Relaxed surfaces of CaGaP (Pnma)

Miller indices refer to the conventional cell with roughly a = 7.1 Å, b = 4.3 Å, c = 8.3 Å. A slab's termination, or an adsorbate's site, needn't be the most stable one. Unless it was free, the lattice is the bulk crystal's, which may come from another functional.

A (001) slab (8 Ca, 8 Ga and 8 P atoms), relaxed in r2SCAN:
24
Lattice="4.4012 0 0 0 7.0196 0 0 0 30.6493" pbc="T T F"
Ga 3.301 3.615 7.295
Ca 1.1 0.925 8.145
P 3.301 5.94 8.282
P 3.301 2.424 9.573
Ca 1.1 4.448 9.697
Ga 3.301 0.11 10.39
Ga 1.1 6.959 11.726
Ca 3.301 2.594 12.442
P 1.1 4.619 12.591
P 1.1 1.107 13.838
Ca 3.301 6.122 13.92
Ga 1.1 3.424 14.671
Ga 3.301 3.595 15.979
Ca 1.1 0.897 16.729
P 3.301 5.913 16.811
P 3.301 2.4 18.059
Ca 1.1 4.426 18.207
Ga 3.301 0.061 18.924
Ga 1.1 6.91 20.26
Ca 3.301 2.572 20.952
P 1.1 4.595 21.076
P 1.1 1.08 22.367
Ca 3.301 6.094 22.504
Ga 1.1 3.404 23.355

A (210) slab (16 Ca, 16 Ga and 16 P atoms), relaxed in r2SCAN:
48
Lattice="8.4413 0 0 0 11.2587 0 0 0 24.7432" pbc="T T F"
Ga 4.559 4.934 7.636
Ga 8.103 10.564 7.636
P 2.733 2.265 8.026
P 1.487 7.894 8.026
Ca 1.403 4.838 8.218
Ca 2.818 10.467 8.218
Ca 5.55 1.933 8.324
Ca 7.112 7.562 8.324
P 6.844 4.621 8.417
P 5.818 10.25 8.417
Ga 0.736 1.407 8.934
Ga 3.485 7.036 8.934
Ga 7.806 3.166 10.192
Ga 4.856 8.796 10.192
P 2.724 5.506 10.806
P 1.496 11.135 10.806
Ca 2.868 2.526 10.979
Ca 5.574 5.387 11.005
Ca 1.353 8.156 10.979
Ca 7.088 11.016 11.005
P 5.739 2.402 11.198
P 6.923 8.031 11.198
Ga 0.666 4.727 11.739
Ga 3.555 10.356 11.739
Ga 4.886 0.902 13.004
Ga 7.776 6.532 13.004
P 1.519 3.228 13.545
P 2.702 8.857 13.545
Ca 1.354 0.243 13.738
Ca 2.867 5.872 13.738
Ca 7.088 3.103 13.764
Ca 5.574 8.733 13.764
P 6.945 0.123 13.937
P 5.717 5.753 13.937
Ga 3.585 2.463 14.551
Ga 0.635 8.092 14.551
Ga 4.957 4.222 15.809
Ga 7.705 9.852 15.809
P 2.623 1.008 16.326
P 1.598 6.638 16.326
Ca 1.33 3.696 16.419
Ca 2.891 9.326 16.419
Ca 5.623 0.792 16.525
Ca 7.039 6.421 16.525
P 6.954 3.365 16.718
P 5.708 8.994 16.718
Ga 0.338 0.695 17.107
Ga 3.882 6.324 17.107

A (101) slab (8 Ca, 8 Ga and 8 P atoms), relaxed in r2SCAN:
24
Lattice="4.4012 0 0 0 10.9786 0 0 0 26.2198" pbc="T T F"
Ca 1.1 2.75 7.765
P 3.301 4.492 7.808
Ca 1.1 6.028 9.225
P 1.1 0.556 9.507
Ga 1.1 9.263 9.811
Ga 3.301 3.835 10.06
Ga 3.301 8.297 10.744
Ga 1.1 2.661 10.847
P 3.301 5.958 11.306
Ca 3.301 0.468 11.475
Ca 1.1 7.123 12.947
P 1.1 1.848 13.075
P 3.301 9.13 13.145
Ca 3.301 3.856 13.273
Ca 1.1 10.51 14.745
P 1.1 5.021 14.914
Ga 3.301 8.317 15.373
Ga 1.1 2.682 15.475
Ga 1.1 7.144 16.16
Ga 3.301 1.716 16.409
P 3.301 10.423 16.712
Ca 3.301 4.951 16.994
P 1.1 6.486 18.412
Ca 3.301 8.229 18.455

A (011) slab (12 Ca, 12 Ga and 12 P atoms), relaxed in r2SCAN:
36
Lattice="7.0196 0 0 0 9.5198 0 0 0 26.0631" pbc="T T F"
Ca 5.981 1.205 7.912
Ca 4.548 5.965 7.912
Ga 3.545 3.067 8.334
Ga 6.985 7.827 8.334
P 5.931 3.764 8.957
P 4.598 8.524 8.957
P 1.031 0.114 9.532
P 2.479 4.874 9.532
Ga 3.3 0.853 9.681
Ga 0.21 5.612 9.681
Ca 0.94 2.694 10.776
Ca 2.57 7.454 10.776
Ca 4.438 4.029 11.459
Ca 6.092 8.789 11.459
Ga 3.568 1.08 12.31
Ga 6.961 5.84 12.31
P 5.901 1.837 12.741
P 4.628 6.596 12.741
P 2.391 2.923 13.322
P 1.118 7.683 13.322
Ga 0.058 3.679 13.753
Ga 3.452 8.439 13.753
Ca 0.928 0.731 14.604
Ca 2.582 5.491 14.604
Ca 4.45 2.066 15.287
Ca 6.08 6.826 15.287
Ga 6.809 3.907 16.382
Ga 3.72 8.667 16.382
P 4.541 4.646 16.531
P 5.989 9.406 16.531
P 2.422 0.996 17.106
P 1.088 5.756 17.106
Ga 0.035 1.693 17.729
Ga 3.475 6.453 17.729
Ca 2.472 3.555 18.151
Ca 1.038 8.315 18.151
